Relaxed structures from a DFT study of interstitial C next to interstitial H in C (Fd-3m)

They can include metastable forms, forms that only their symmetry keeps from distorting, and reference structures, such as a clean host or a free molecule. Many lattices were held, and may come from another functional. Learned potentials proposed many of the starting structures, and made any amorphous part.

A supercell with the defect (217 C and 1 H atoms, charge -1), relaxed in r2SCAN:
218
Lattice="0 0 10.6793 0 -10.6793 0 10.6793 0 0" pbc="T T T"
C 4.004 -10.254 0.434
C 0.44 -10.234 0.444
C 2.226 -8.462 0.446
C 5.785 -8.457 0.448
C 0.447 -6.677 0.445
C 4.01 -6.678 0.45
C 7.567 -6.663 0.438
C 2.224 -4.898 0.444
C 5.789 -4.866 0.417
C 9.349 -4.894 0.441
C 0.445 -3.115 0.443
C 4 -3.116 0.432
C 7.57 -3.115 0.434
C 5.781 -1.364 0.416
C 2.22 -1.337 0.44
C 9.344 -1.332 0.444
C 7.558 -10.229 0.457
C 9.338 -8.449 0.451
C 3.112 -9.365 1.332
C 10.228 -9.343 1.339
C 1.337 -7.568 1.337
C 4.916 -7.563 1.332
C 8.447 -7.556 1.343
C 3.118 -5.784 1.338
C 10.238 -5.784 1.333
C 6.684 -5.721 1.287
C 1.333 -4.008 1.333
C 4.891 -3.991 1.319
C 8.466 -3.993 1.326
C 3.105 -2.237 1.325
C 6.678 -2.237 1.321
C 10.235 -2.222 1.333
C 4.891 -0.51 1.287
C 1.327 -0.448 1.331
C 8.451 -0.446 1.338
C 6.649 -9.349 1.359
C 2.214 -10.253 2.224
C 5.767 -10.347 2.168
C 9.333 -10.229 2.231
C 0.444 -8.456 2.226
C 4.015 -8.515 2.234
C 2.23 -6.678 2.23
C 9.35 -6.664 2.226
C 5.825 -6.553 2.163
C 0.447 -4.896 2.223
C 3.996 -4.865 2.216
C 7.582 -4.863 2.212
C 2.213 -3.115 2.219
C 5.785 -3.114 2.215
C 9.355 -3.114 2.22
C 3.99 -1.368 2.209
C 7.574 -1.362 2.218
C 0.439 -1.335 2.222
C 7.527 -8.429 2.271
C 4.853 -9.615 3.07
C 1.335 -9.348 3.114
C 8.434 -9.347 3.139
C 3.111 -7.563 3.136
C 10.232 -7.564 3.116
C 6.754 -7.313 3.077
C 1.332 -5.782 3.117
C 4.883 -5.709 3.104
C 8.496 -5.731 3.116
C 3.099 -3.991 3.112
C 6.683 -3.987 3.11
C 10.247 -3.997 3.115
C 1.318 -2.235 3.114
C 4.889 -2.24 3.109
C 8.469 -2.236 3.111
C 3.068 -0.509 3.111
C 6.689 -0.508 3.101
C 10.233 -0.446 3.116
H 4.959 -7.732 3.181
C 5.672 -7.798 3.897
C 3.95 -10.346 3.986
C 7.614 -10.324 4.022
C 0.444 -10.235 4.004
C 5.781 -9.102 3.995
C 2.229 -8.457 4.005
C 9.337 -8.454 4.007
C 0.444 -6.675 4.005
C 3.942 -6.551 4.045
C 7.624 -6.572 4.002
C 2.197 -4.866 4.008
C 5.788 -4.858 4.008
C 9.369 -4.869 4.003
C 0.442 -3.115 4.005
C 3.995 -3.114 4.005
C 7.576 -3.113 4.005
C 2.197 -1.364 4
C 5.786 -1.371 4.005
C 9.367 -1.359 4.008
C 6.711 -9.547 4.929
C 3.14 -9.348 4.869
C 10.232 -9.345 4.895
C 1.335 -7.564 4.896
C 8.442 -7.559 4.881
C 10.236 -5.783 4.895
C 3.066 -5.72 4.904
C 6.693 -5.722 4.914
C 1.319 -3.995 4.896
C 4.89 -3.987 4.903
C 8.47 -3.991 4.899
C 3.101 -2.237 4.898
C 6.68 -2.239 4.9
C 10.247 -2.231 4.895
C 4.882 -0.507 4.909
C 8.493 -0.498 4.896
C 1.334 -0.446 4.892
C 4.856 -7.311 4.976
C 4.05 -8.427 5.748
C 5.802 -10.323 5.833
C 2.237 -10.229 5.777
C 9.348 -10.246 5.782
C 0.445 -8.455 5.784
C 7.532 -8.478 5.751
C 2.217 -6.663 5.787
C 9.339 -6.677 5.784
C 5.782 -6.571 5.844
C 0.442 -4.895 5.788
C 3.992 -4.863 5.802
C 7.576 -4.866 5.796
C 2.215 -3.114 5.79
C 5.786 -3.113 5.795
C 9.355 -3.113 5.79
C 3.998 -1.362 5.793
C 7.576 -1.36 5.796
C 0.448 -1.333 5.786
C 1.341 -9.342 6.67
C 4.919 -9.346 6.654
C 8.442 -9.35 6.662
C 3.123 -7.556 6.668
C 6.661 -7.559 6.662
C 10.231 -7.566 6.673
C 1.33 -5.784 6.679
C 8.455 -5.781 6.675
C 4.896 -5.73 6.717
C 3.106 -3.993 6.686
C 6.679 -3.991 6.69
C 10.236 -4.006 6.678
C 1.333 -2.221 6.677
C 4.891 -2.236 6.689
C 8.463 -2.232 6.683
C 6.675 -0.497 6.712
C 3.118 -0.445 6.671
C 10.238 -0.444 6.676
C 0.448 -10.233 7.563
C 4.011 -10.229 7.553
C 7.562 -10.245 7.568
C 5.787 -8.454 7.556
C 9.338 -8.459 7.558
C 2.231 -8.45 7.558
C 0.442 -6.676 7.566
C 4.007 -6.664 7.57
C 7.564 -6.677 7.558
C 2.221 -4.894 7.569
C 5.783 -4.869 7.589
C 9.347 -4.896 7.566
C 0.445 -3.114 7.566
C 4.001 -3.114 7.575
C 7.57 -3.113 7.575
C 5.789 -1.358 7.586
C 2.225 -1.332 7.564
C 9.348 -1.334 7.567
C 3.119 -9.343 8.448
C 6.675 -9.345 8.452
C 10.232 -9.344 8.452
C 1.336 -7.565 8.453
C 4.896 -7.564 8.453
C 8.453 -7.566 8.451
C 3.113 -5.784 8.459
C 6.675 -5.783 8.456
C 10.235 -5.786 8.455
C 1.334 -4.004 8.456
C 4.895 -3.997 8.467
C 8.457 -4.006 8.456
C 3.113 -2.222 8.455
C 6.675 -2.231 8.467
C 10.235 -2.224 8.456
C 1.335 -0.443 8.453
C 4.896 -0.446 8.453
C 8.456 -0.444 8.457
C 2.224 -10.234 9.339
C 5.785 -10.235 9.343
C 9.343 -10.233 9.347
C 0.443 -8.455 9.342
C 4.006 -8.456 9.343
C 7.564 -8.455 9.344
C 2.225 -6.677 9.346
C 5.786 -6.675 9.344
C 9.346 -6.676 9.342
C 0.446 -4.896 9.345
C 4.003 -4.896 9.346
C 7.568 -4.895 9.341
C 2.223 -3.115 9.344
C 5.785 -3.115 9.342
C 9.346 -3.114 9.344
C 0.444 -1.334 9.344
C 4.003 -1.335 9.338
C 7.567 -1.333 9.347
C 1.333 -9.345 10.232
C 4.894 -9.348 10.234
C 8.45 -9.342 10.24
C 3.117 -7.568 10.237
C 6.676 -7.564 10.235
C 10.233 -7.565 10.235
C 1.335 -5.787 10.235
C 4.897 -5.782 10.232
C 8.459 -5.784 10.229
C 3.112 -4.008 10.232
C 6.675 -3.995 10.219
C 10.236 -4.004 10.233
C 1.333 -2.225 10.232
C 4.895 -2.235 10.217
C 8.456 -2.221 10.233
C 3.111 -0.448 10.226
C 6.672 -0.446 10.233
C 10.233 -0.443 10.234
